Relaxed surfaces of Ca4Al6O13 (I-43m)

Miller indices refer to the conventional cell with roughly a = 8.9 Å. A slab's termination, or an adsorbate's site, needn't be the most stable one. Unless it was free, the lattice is the bulk crystal's, which may come from another functional.

A (431) slab (36 Al, 24 Ca and 78 O atoms), relaxed in r2SCAN with the first 58 atoms held:
138
Lattice="7.6169 0 0 2.539 25.8924 0 0 0 26.953" pbc="T T F"
O 8.281 12.2 11.424
O 2.995 7.517 11.487
O 2.995 18.633 11.565
O 5.742 25.741 11.595
Al 3.808 5.975 11.681
O 5.534 6.281 11.736
Al 8.886 18.921 11.681
O 5.534 17.424 11.921
Ca 4.297 24.054 12.013
Al 1.269 10.705 12.112
Al 3.808 17.179 12.112
O 8.579 23.794 12.077
O 2.995 10.749 12.42
O 5.078 21.909 12.544
Ca 7.421 21.909 12.544
O 3.501 2.449 12.685
O 8.073 7.115 12.682
Ca 6.836 13.406 12.676
Ca 6.836 2.375 12.941
O 5.742 8.864 12.887
O 3.501 13.591 12.869
Al 3.808 0.747 12.975
Al 6.347 7.22 12.975
O 3.203 5.229 13.148
O 5.534 0.546 13.212
O 5.534 11.662 13.29
O 8.281 18.77 13.32
Al 3.808 11.95 13.406
Al 8.886 24.896 13.406
O 2.995 25.203 13.461
O 8.073 10.453 13.645
Ca 6.836 17.083 13.738
Al 3.808 3.734 13.837
Al 6.347 10.208 13.837
O 3.501 16.823 13.802
O 5.534 3.778 14.145
Ca 2.343 14.938 14.268
O 7.617 14.938 14.268
O 2.995 0.144 14.407
Ca 1.758 6.435 14.401
O 8.579 21.37 14.41
O 0.664 1.893 14.612
O 6.04 6.62 14.594
Al 1.269 0.249 14.7
Al 8.886 19.668 14.7
Ca 4.297 21.296 14.666
O 2.995 19.467 14.937
O 8.281 24.151 14.873
O 8.073 4.691 15.014
O 3.203 11.799 15.045
Al 6.347 4.979 15.131
Al 3.808 17.925 15.131
O 5.534 18.232 15.186
O 2.995 3.482 15.37
O 6.04 9.852 15.527
Ca 1.758 10.112 15.463
Al 1.269 3.237 15.562
Al 8.886 22.656 15.562
O 3.836 23.635 7.408
O 0.113 0.512 8.174
Ca 6.709 23.802 8.177
O 7.771 20.232 8.268
Al 3.692 25.131 8.35
Al 3.714 22.572 8.735
Al 6.237 20.508 8.887
O 5.338 25.278 8.895
O 5.386 21.975 9.026
O 2.91 21.072 9.099
O 6.084 16.488 9.197
Ca 6.405 1.681 9.386
Al 8.827 21.067 9.384
O 8.182 22.671 9.449
O 8.023 14.392 9.536
Ca 1.746 16.368 9.602
O 4.163 1.871 9.687
Al 6.405 14.946 9.74
O 7.923 25.278 9.678
O 8.135 6.641 9.944
O 2.979 13.388 9.928
O 5.589 19.284 9.872
O 3.061 23.835 9.945
Al 3.843 0.242 10.013
Al 1.352 13.066 10.151
O 3.822 4.897 10.327
Ca 6.644 5.101 10.299
Al 6.295 17.78 10.375
Al 8.89 24.009 10.35
Ca 2.602 3.172 10.656
O 8.045 17.689 10.71
O 7.494 3.024 10.823
O 5.545 14.132 10.946
O 1.086 9.444 10.967
Ca 4.068 20.55 11.046
Al 1.207 7.666 11.149
O 8.58 20.502 11.055
Al 3.805 14.176 11.24
O 3.172 15.826 11.173
Ca 4.202 9.181 11.354
O 2.667 8.165 15.63
O 3.011 22.688 15.77
Ca 4.643 7.216 16.113
O 3.77 14.429 16.099
O 8.05 19.003 16.112
Ca 6.523 14.405 16.238
Ca 6.807 25.443 16.153
O 5.758 20.9 16.289
O 3.447 25.469 16.317
Al 3.817 12.686 16.426
Al 6.329 19.284 16.413
O 5.374 5.126 16.634
Al 6.392 11.016 16.65
O 3.178 17.151 16.587
O 5.536 12.464 16.734
O 5.464 23.627 16.869
O 8.071 22.417 17.031
Al 3.706 23.842 16.957
Ca 4.222 3.221 17.112
O 5.191 1.252 17.198
O 1.134 2.842 17.249
Ca 7.369 1.231 17.336
O 7.951 11.105 17.327
Al 3.859 15.727 17.321
Al 6.38 22.228 17.321
O 5.589 15.82 17.673
O 2.912 12.178 17.808
Al 1.271 12.401 17.898
Ca 1.919 18.77 17.875
O 8.153 13.96 17.992
O 5.955 18.697 18.027
Al 6.445 17.145 18.303
O 3.086 23.327 18.534
Al 8.938 15.358 18.647
O 2.977 15.393 18.773
O 8.044 16.79 18.793
O 6.405 21.852 19.021
O 2.411 20.363 19.134
Ca 8.755 22.18 19.07
Ca 4.242 21.591 19.27

A (210) slab (36 Al, 24 Ca and 78 O atoms), relaxed in r2SCAN with the first 52 atoms held:
138
Lattice="8.7952 0 0 0 19.6667 0 0 0 27.3662" pbc="T T F"
O 1.228 13.022 11.443
O 7.567 18.41 11.478
Al 4.398 1.967 11.716
Al 0 11.8 11.716
O 5.626 0.745 11.99
O 3.169 15.023 11.955
Ca 1.353 5.748 12.095
O 1.228 0.158 12.185
O 3.607 5.581 12.15
O 0.791 10.383 12.381
Ca 3.045 10.438 12.548
O 7.567 15.219 12.542
O 0 3.933 12.7
Al 0 8.85 12.7
Al 2.199 13.767 12.7
Al 6.596 13.767 12.7
Al 0 18.683 12.7
O 7.567 12.314 12.858
Ca 3.045 17.095 12.851
O 0.791 17.151 13.019
O 3.607 2.285 13.249
O 1.228 7.709 13.214
Ca 1.353 2.118 13.305
O 5.626 7.122 13.41
O 3.169 12.51 13.445
Al 4.398 5.9 13.683
Al 0 15.733 13.683
O 7.567 9.123 13.921
O 1.228 14.512 13.956
O 8.005 19.348 14.117
Ca 5.751 19.515 14.061
O 5.626 13.924 14.152
O 5.188 4.483 14.348
Ca 7.442 4.538 14.515
O 3.169 9.319 14.509
Al 4.398 2.95 14.666
Al 2.199 7.867 14.666
Al 6.596 7.867 14.666
Al 4.398 12.783 14.666
O 4.398 17.7 14.666
O 3.169 6.414 14.824
Ca 7.442 11.195 14.818
O 5.188 11.251 14.985
O 5.626 1.809 15.181
O 8.005 16.052 15.216
Ca 5.751 15.885 15.271
O 1.228 1.222 15.377
O 7.567 6.61 15.411
Al 0 0 15.65
Al 4.398 9.833 15.65
O 3.169 3.223 15.888
O 5.626 8.612 15.923
O 1.747 4.817 7.428
O 3.441 17.339 8.131
O 7.309 5.062 8.262
Al 0.235 4.805 8.352
O 4.201 6.742 8.373
Al 2.72 5.741 8.555
Ca 2.706 2.646 8.7
Ca 1.471 17.538 8.67
Al 6.093 6.298 8.758
O 7.042 7.75 8.879
Ca 3.429 8.976 9.003
O 2.56 11.098 9.008
O 0.432 3.142 9.085
O 1.062 8.853 9.087
O 1.247 0.339 9.193
O 0.33 15.821 9.302
Al 0.017 1.493 9.352
Al 0.993 10.553 9.368
O 3.651 13.86 9.428
Ca 1.479 13.989 9.426
O 0.93 6.162 9.461
Al 4.369 17.683 9.518
O 5.627 18.883 9.456
O 3.301 4.51 9.63
Al 8.641 7.701 9.606
Ca 4.593 11.993 9.879
O 8.454 11.377 10.011
O 7.368 1.406 10.141
O 5.848 5.844 10.443
O 5.113 16.322 10.397
O 3.118 1.578 10.594
Ca 7.386 16.314 10.551
Al 2.226 0.077 10.736
Al 4.389 14.777 10.695
O 3.031 18.226 10.716
Al 6.506 19.607 10.717
Ca 7.367 3.695 10.848
O 4.41 9.69 10.815
Al 4.483 4.848 10.869
O 5.265 3.355 11.191
Ca 5.931 8.037 11.35
O 8.222 7.972 11.292
O 5.605 13.593 11.258
Ca 1.533 13.596 16.017
O 1.208 8.041 16.109
O 3.824 13.662 16.075
O 0.867 18.278 16.175
Al 0.085 16.786 16.498
Ca 2.969 17.939 16.518
Al 6.624 1.889 16.63
Al 2.108 2.026 16.649
O 7.429 3.407 16.65
O 0.013 11.944 16.551
Al 8.786 6.856 16.671
O 7.515 0.389 16.772
Ca 2.988 5.319 16.815
O 1.45 15.79 16.923
O 0.716 5.311 16.97
O 2.97 0.561 17.225
O 4.057 10.256 17.355
Ca 0.196 9.64 17.487
O 7.698 17.124 17.736
Al 8.767 3.951 17.848
Al 4.243 13.932 17.761
O 1.229 2.75 17.91
Ca 5.877 7.645 17.94
O 8.048 7.773 17.938
O 5.327 15.471 17.905
Al 4.415 0.473 18.014
Al 5.391 11.08 17.998
O 4.728 5.812 18.064
O 5.644 1.628 18.173
O 5.46 12.78 18.279
O 4.83 18.491 18.281
O 6.958 10.535 18.359
Ca 7.826 12.657 18.363
O 2.644 13.884 18.488
Al 1.695 15.335 18.608
Ca 5.869 4.096 18.697
Ca 7.104 18.987 18.666
Al 7.118 15.892 18.811
O 8.598 14.891 18.993
Al 4.632 16.828 19.015
O 2.912 16.572 19.104
O 7.839 4.294 19.236
O 6.144 16.816 19.938

A (431) slab (36 Al, 24 Ca and 78 O atoms), relaxed in r2SCAN with the first 52 atoms held:
138
Lattice="7.6169 0 0 2.539 25.8924 0 0 0 25.2364" pbc="T T F"
O 2.995 10.749 10.704
O 5.078 21.909 10.827
Ca 7.421 21.909 10.827
O 3.501 2.449 10.968
O 8.073 7.115 10.965
Ca 6.836 13.406 10.96
Ca 6.836 2.375 11.225
O 5.742 8.864 11.17
O 3.501 13.591 11.152
Al 3.808 0.747 11.258
Al 6.347 7.22 11.258
O 3.203 5.229 11.432
O 5.534 0.546 11.496
O 5.534 11.662 11.573
O 8.281 18.77 11.603
Al 3.808 11.95 11.689
Al 8.886 24.896 11.689
O 2.995 25.203 11.745
O 8.073 10.453 11.929
Ca 6.836 17.083 12.021
Al 3.808 3.734 12.121
Al 6.347 10.208 12.121
O 3.501 16.823 12.085
O 5.534 3.778 12.429
Ca 2.343 14.938 12.552
O 7.617 14.938 12.552
O 2.995 0.144 12.69
Ca 1.758 6.435 12.685
O 8.579 21.37 12.693
O 0.664 1.893 12.895
O 6.04 6.62 12.877
Ca 4.297 21.296 12.95
Al 1.269 0.249 12.983
Al 8.886 19.668 12.983
O 2.995 19.467 13.22
O 8.281 24.151 13.157
O 8.073 4.691 13.298
O 3.203 11.799 13.328
Al 6.347 4.979 13.414
Al 3.808 17.925 13.414
O 5.534 18.232 13.469
O 2.995 3.482 13.654
Ca 1.758 10.112 13.746
Al 1.269 3.237 13.845
O 6.04 9.852 13.81
Al 8.886 22.656 13.845
O 2.995 22.699 14.153
O 2.539 7.967 14.277
Ca 4.882 7.967 14.277
O 3.501 14.399 14.418
O 8.073 19.065 14.415
Ca 6.836 25.356 14.41
O 2.403 19.878 7.376
O 6.059 16.669 7.568
O 2.632 1.252 7.737
Ca 2.483 17.673 7.74
O 7.939 14.321 7.805
O 8.458 22.63 7.766
Ca 0.35 0.83 7.991
Al 8.898 21.015 7.982
O 7.963 25.58 7.998
Al 6.484 15.139 8.113
O 8.068 6.304 8.27
O 3.021 13.267 8.318
Al 3.834 0.219 8.356
O 6.089 19.617 8.414
Al 1.357 13.151 8.463
Ca 6.536 4.86 8.589
Al 8.857 24.125 8.608
O 2.929 24.606 8.567
O 4.141 4.502 8.721
Al 6.481 17.977 8.69
Ca 2.424 3.182 8.973
O 8.237 17.812 8.973
Ca 4.288 20.494 9.082
O 7.701 2.769 9.171
Al 1.167 7.432 9.335
O 1.264 9.229 9.251
O 5.588 14.275 9.306
O 3.248 15.898 9.399
Al 3.827 14.245 9.497
O 2.925 7.184 9.551
Ca 3.973 9.036 9.637
O 8.292 12.157 9.688
O 8.874 20.662 9.685
Al 3.89 5.769 9.862
O 3.119 18.597 9.851
O 5.832 25.609 9.922
Al 9.007 18.97 10.044
O 5.517 6.342 10.064
O 5.664 17.365 10.214
Al 1.271 10.569 10.32
O 8.517 23.819 10.344
Ca 4.225 24.055 10.274
Al 3.937 17.149 10.402
Ca 6.837 14.161 14.514
O 3.571 25.563 14.597
Al 3.803 12.677 14.708
Al 6.338 19.264 14.675
O 5.507 12.501 14.886
O 3.253 17.181 14.915
O 5.634 20.841 14.851
O 5.79 4.858 15.098
Al 6.287 10.98 15.126
O 7.991 11.479 15.084
O 8.019 22.442 15.301
O 5.414 23.641 15.344
Al 3.67 23.93 15.262
Ca 4.343 3.067 15.361
Al 3.922 15.692 15.542
O 5.24 1.111 15.609
O 1.04 2.896 15.621
O 5.691 15.716 15.724
Al 6.371 22.252 15.752
Ca 7.275 0.499 16.068
O 2.973 12.06 16.114
Al 1.347 12.367 16.135
Ca 1.949 18.739 16.071
Al 6.46 5.82 16.295
O 6.01 18.574 16.325
Ca 2.271 7.17 16.414
Al 6.553 16.995 16.412
Al 1.507 4.267 16.495
O 5.789 7.383 16.457
O 8.302 13.921 16.48
O 3.056 4.906 16.596
O 5.956 10.157 16.606
O 2.626 24.13 16.67
Al 6.803 8.746 16.926
O 7.965 5.453 16.966
Al 1.505 15.34 16.974
O 8.148 16.741 16.96
O 3.156 15.488 17.103
O 8.42 8.507 17.193
O 2.707 20.372 17.201
Ca 9.069 22.264 17.214
Ca 4.883 20.37 17.302
O 6.536 21.748 17.411

A (210) slab (36 Al, 24 Ca and 78 O atoms), relaxed in r2SCAN with the first 48 atoms held:
138
Lattice="8.7952 0 0 0 19.6667 0 0 0 26.82" pbc="T T F"
Al 0 7.867 11.443
Al 4.398 17.7 11.443
O 7.567 1.256 11.682
O 1.228 6.645 11.716
Ca 5.751 11.648 11.822
O 5.626 6.058 11.912
O 8.005 11.481 11.877
O 5.188 16.283 12.108
O 3.169 1.452 12.269
Ca 7.442 16.338 12.275
Al 2.199 0 12.427
Al 6.596 0 12.427
Al 4.398 4.917 12.427
O 4.398 9.833 12.427
Al 4.398 14.75 12.427
Ca 7.442 3.328 12.578
O 3.169 18.214 12.584
O 5.188 3.384 12.745
O 5.626 13.609 12.941
Ca 5.751 8.018 13.032
O 8.005 8.185 12.976
O 1.228 13.022 13.137
O 7.567 18.41 13.172
Al 4.398 1.967 13.41
Al 0 11.8 13.41
O 3.169 15.023 13.648
O 5.626 0.745 13.683
O 3.607 5.581 13.844
Ca 1.353 5.748 13.788
O 1.228 0.158 13.879
O 0.791 10.383 14.075
Ca 3.045 10.438 14.242
O 7.567 15.219 14.236
O 0 3.933 14.393
Al 0 8.85 14.393
Al 2.199 13.767 14.393
Al 6.596 13.767 14.393
Al 0 18.683 14.393
Ca 3.045 17.095 14.545
O 7.567 12.314 14.551
O 0.791 17.151 14.712
O 3.607 2.285 14.943
O 1.228 7.709 14.908
Ca 1.353 2.118 14.998
O 5.626 7.122 15.104
O 3.169 12.51 15.138
Al 4.398 5.9 15.377
Al 0 15.733 15.377
O 7.698 13.237 7.645
Ca 5.629 3.79 7.856
O 5.394 8.154 7.856
O 8.753 17.17 8.033
O 5.955 18.258 8.036
Al 7.654 18.412 8.206
O 3.28 13.433 8.411
O 7.463 3.002 8.479
Ca 7.338 8.597 8.483
Ca 7.825 15.168 8.549
Al 6.934 12.206 8.688
O 4.474 2.319 8.825
Al 4.586 7.009 8.753
O 5.46 15.468 8.808
Al 4.968 17.089 8.781
Al 2.686 11.956 9.009
O 8.084 0.084 9.12
O 5.588 5.645 9.089
O 1.194 4.891 9.216
O 7.552 10.687 9.221
O 3.592 10.592 9.279
Al 4.551 14.045 9.421
Ca 6.041 1.094 9.51
Al 8.679 3.746 9.493
O 3.114 7.089 9.608
O 5.81 12.865 9.804
O 3.663 17.435 9.821
O 1.19 12.061 9.898
Ca 1.337 17.431 9.851
O 0.759 2.398 10.235
Ca 2.929 2.726 10.293
O 7.507 7.383 10.321
Al 2.091 5.82 10.378
Al 0.057 0.869 10.497
Al 6.645 5.852 10.509
Al 0.031 10.858 10.458
O 0.083 15.7 10.609
Ca 3.035 9.137 10.706
O 0.737 9.288 10.702
O 7.698 4.518 10.774
O 3.656 14.238 10.943
O 1.216 19.356 11.019
Ca 1.408 13.976 11.126
O 5.652 18.91 11.137
O 3.138 4.713 11.253
O 7.535 9.054 15.567
O 1.254 14.524 15.683
Ca 5.805 19.457 15.694
O 5.614 14.078 15.801
O 8.054 19.196 15.877
O 3.301 9.249 16.046
O 5.135 4.479 16.118
Ca 7.432 4.629 16.114
O 4.48 17.733 16.211
Al 2.247 7.915 16.311
Al 4.455 12.898 16.323
Al 4.429 2.909 16.362
Al 6.489 7.946 16.442
O 3.11 6.384 16.499
Ca 7.327 11.04 16.527
O 5.157 11.369 16.585
O 5.587 1.706 16.922
O 1.413 0.902 17.016
Ca 5.735 16.002 16.969
O 8.061 15.999 16.999
O 7.512 6.677 17.212
Al 4.282 10.021 17.327
Ca 1.644 12.672 17.31
Al 0.154 19.388 17.399
O 7.989 3.175 17.541
O 3.154 3.08 17.599
O 5.591 8.875 17.604
O 1.191 8.122 17.731
O 3.686 13.682 17.7
Al 7.084 1.81 17.811
O 0.076 11.448 17.995
Al 0.571 16.344 18.039
O 1.063 17.965 18.012
Al 2.536 1.561 18.132
Al 0.189 6.757 18.067
Ca 2.941 5.17 18.337
O 3.066 10.765 18.341
Ca 3.427 18.266 18.271
O 7.677 0.333 18.409
Al 3.257 15.022 18.614
O 1.558 15.175 18.784
O 4.355 16.263 18.787
O 0.997 5.612 18.964
Ca 1.231 9.977 18.964
O 3.3 0.529 19.175

A (310) slab (24 Al, 16 Ca and 52 O atoms), relaxed in r2SCAN with the first 35 atoms held:
92
Lattice="8.7952 0 0 -4.3976 13.9064 0 0 0 26.1205" pbc="T T F"
Ca 1.353 6.633 11.147
O 3.607 6.79 11.068
O 7.567 0.025 11.32
Ca 3.045 1.926 11.361
O 0.791 2.004 11.519
Al -2.199 12.516 11.682
Al 2.199 12.516 11.682
O 5.188 9.121 11.845
Ca -1.353 9.2 12.003
O 3.169 11.101 12.044
Ca 5.751 4.493 12.217
O -0.791 4.335 12.296
Al 0 0.695 12.377
Al 4.398 7.649 12.377
O -1.228 11.377 12.597
O -3.169 13.431 12.82
O 5.626 6.592 13.048
O 4.398 2.781 13.073
O 1.228 12.877 13.097
O 1.228 6.038 13.325
O 3.169 8.092 13.548
O 8.005 1.228 13.849
Al 0 4.867 13.768
Al 0 11.82 13.768
Ca 5.751 1.07 13.928
O -1.228 8.368 14.102
Ca 3.045 10.269 14.143
O 0.791 10.348 14.3
Al -2.199 6.953 14.463
Al 2.199 6.953 14.463
O 0.791 3.558 14.626
Ca 3.045 3.637 14.784
O -1.228 5.538 14.825
Ca -3.045 12.836 14.998
O -0.791 12.679 15.077
O 5.793 3.309 7.739
O -2.633 9.669 7.853
O -4.2 13.492 8.131
Ca -2.732 11.918 8.267
Al 4.649 2.302 8.422
O -0.518 11.896 8.499
O -1.009 5.545 8.633
O 2.942 5.702 8.601
Ca -1.318 7.627 8.552
Al 4.826 8.992 8.585
O 5.093 0.749 8.95
Al 6.705 4.25 8.925
O 5.232 7.37 8.857
O 3.087 2.737 9.022
Ca 7.537 0.721 9.113
Al 2.286 4.25 9.095
Ca 0.98 10.334 9.256
O 3.597 9.823 9.463
Al 4.314 6.122 9.595
Al -0.007 13.149 9.558
O 7.542 2.978 9.854
O 5.337 4.762 10.055
O 0.02 8.475 10.329
O 1.293 12.217 10.289
O 1.34 4.411 10.493
O -3.122 11.528 10.585
O -1.157 13.662 10.832
Al -0.038 3.438 10.981
Al 4.373 10.445 10.96
Al 0.001 2.104 15.093
Al -0.016 9.033 15.139
O 3.086 5.815 15.419
O 1.25 7.919 15.62
O 1.296 1.121 15.723
O 4.438 10.925 15.943
O 5.773 6.994 15.989
O 7.539 2.514 16.224
O 5.079 1.101 16.457
Al 4.35 6.108 16.575
Al -0.226 13.405 16.582
Ca 7.04 4.563 16.731
O -0.754 9.645 16.696
O 4.791 4.349 16.76
Ca 5.486 9.072 16.777
Al 1.957 1.114 17.289
O 0.886 12.25 17.252
Al 6.806 1.39 17.372
Al 0.481 10.606 17.425
Al 4.554 2.738 17.52
O -1.678 13.533 17.544
Ca 3.168 11.906 17.579
O 7.915 0.128 17.685
O 2.839 2.53 17.667
O 3.963 7.345 17.743
Ca 1.911 7.805 17.75
O 1.848 9.927 18.152
O 5.996 2.527 18.44

A (411) slab (30 Al, 20 Ca and 65 O atoms), relaxed in r2SCAN with the first 48 atoms held:
115
Lattice="12.4383 0 0 -6.2191 13.1928 0 0 0 26.7096" pbc="T T F"
O -3.419 7.619 11.262
O 3.419 7.619 11.262
Al -1.555 4.398 11.426
Al 1.555 4.398 11.426
Ca 6.219 0.677 11.545
O 1.737 2.668 11.653
O 10.701 2.668 11.653
O 6.219 7.421 11.656
Ca -1.913 9.246 11.705
Ca 1.913 9.246 11.705
Al -3.11 12.46 11.944
Al 3.11 12.46 11.944
O -3.419 10.79 12.383
O 3.419 10.79 12.383
Al 4.664 7.329 12.462
Al 7.774 7.329 12.462
Ca 6.219 4.285 12.821
O 6.219 10.696 12.814
O -1.682 5.162 12.999
O 1.682 5.162 12.999
O 0 8.795 12.98
O 4.537 5.746 13.205
O 7.901 5.746 13.205
O 3.419 0.289 13.335
O 9.019 0.289 13.335
Al -4.664 10.261 13.499
Al 4.664 10.261 13.499
Ca 0 6.54 13.618
O 6.219 0.092 13.729
O 4.482 8.532 13.726
O 7.956 8.532 13.726
Ca 1.913 1.917 13.778
Ca 10.525 1.917 13.778
Al 3.11 5.131 14.017
Al 9.329 5.131 14.017
Al 4.664 0 14.535
Al 7.774 0 14.535
O 3.419 3.461 14.456
O 9.019 3.461 14.456
O 6.219 3.367 14.887
Ca 0 10.148 14.894
O 0 1.466 15.054
O -4.537 11.026 15.072
O 4.537 11.026 15.072
O -1.682 11.609 15.278
O 1.682 11.609 15.278
O -2.8 6.153 15.408
O 2.8 6.153 15.408
O 0 9.013 7.407
Al -1.426 9.09 8.331
Al 1.426 9.09 8.331
O 0 12.653 8.688
O -2.129 10.563 8.811
O 2.129 10.563 8.811
O 4.534 6.152 8.921
O 7.904 6.152 8.921
O -1.81 7.572 9.035
O 1.81 7.572 9.035
Ca 0 6.025 9.066
Al -1.513 12.12 9.281
Al 1.513 12.12 9.281
O 3.156 1.665 9.371
O 9.283 1.665 9.371
Ca 6.219 7.281 9.414
O 0 1.444 9.661
Ca 4.255 3.512 9.66
Ca 8.184 3.512 9.66
Al 3.153 6.603 9.82
Al 9.286 6.603 9.82
O 2.49 5.01 10.106
O 9.948 5.01 10.106
Al 1.653 1.49 10.271
Al 10.785 1.49 10.271
O 6.219 3.014 10.888
O 0 4.996 10.897
Ca 6.219 11.911 10.951
O -1.639 12.353 10.96
O 1.639 12.353 10.96
O -4.449 13.082 11.07
O 4.449 13.082 11.07
Al 4.658 2.883 15.534
Al 7.781 2.883 15.534
O 4.416 1.208 15.76
O 8.022 1.208 15.76
O 0 6.482 15.855
Ca 4.305 7.855 15.875
Ca 8.133 7.855 15.875
Ca 6.219 12.344 16.092
Al -3.185 11.17 16.155
Al 3.185 11.17 16.155
Al -1.531 5.999 16.612
Al 1.531 5.999 16.612
O 6.219 7.036 16.568
O -2.811 9.493 16.656
O 2.811 9.493 16.656
O 4.402 3.727 17.103
O 8.036 3.727 17.103
O -1.46 4.364 17.159
O 1.46 4.364 17.159
Ca 6.219 5.053 17.234
Ca 0 2.451 17.25
O 0 9.359 17.254
O -3.796 12.234 17.33
O 3.796 12.234 17.33
Al -1.57 8.713 17.479
Al 1.57 8.713 17.479
Al 2.785 3.419 17.617
Al 9.653 3.419 17.617
Ca 4.009 0.457 17.947
Ca 8.43 0.457 17.947
O -1.923 7.13 17.884
O 1.923 7.13 17.884
O 2.227 1.961 18.182
O 10.211 1.961 18.182
O 6.219 0.377 18.434
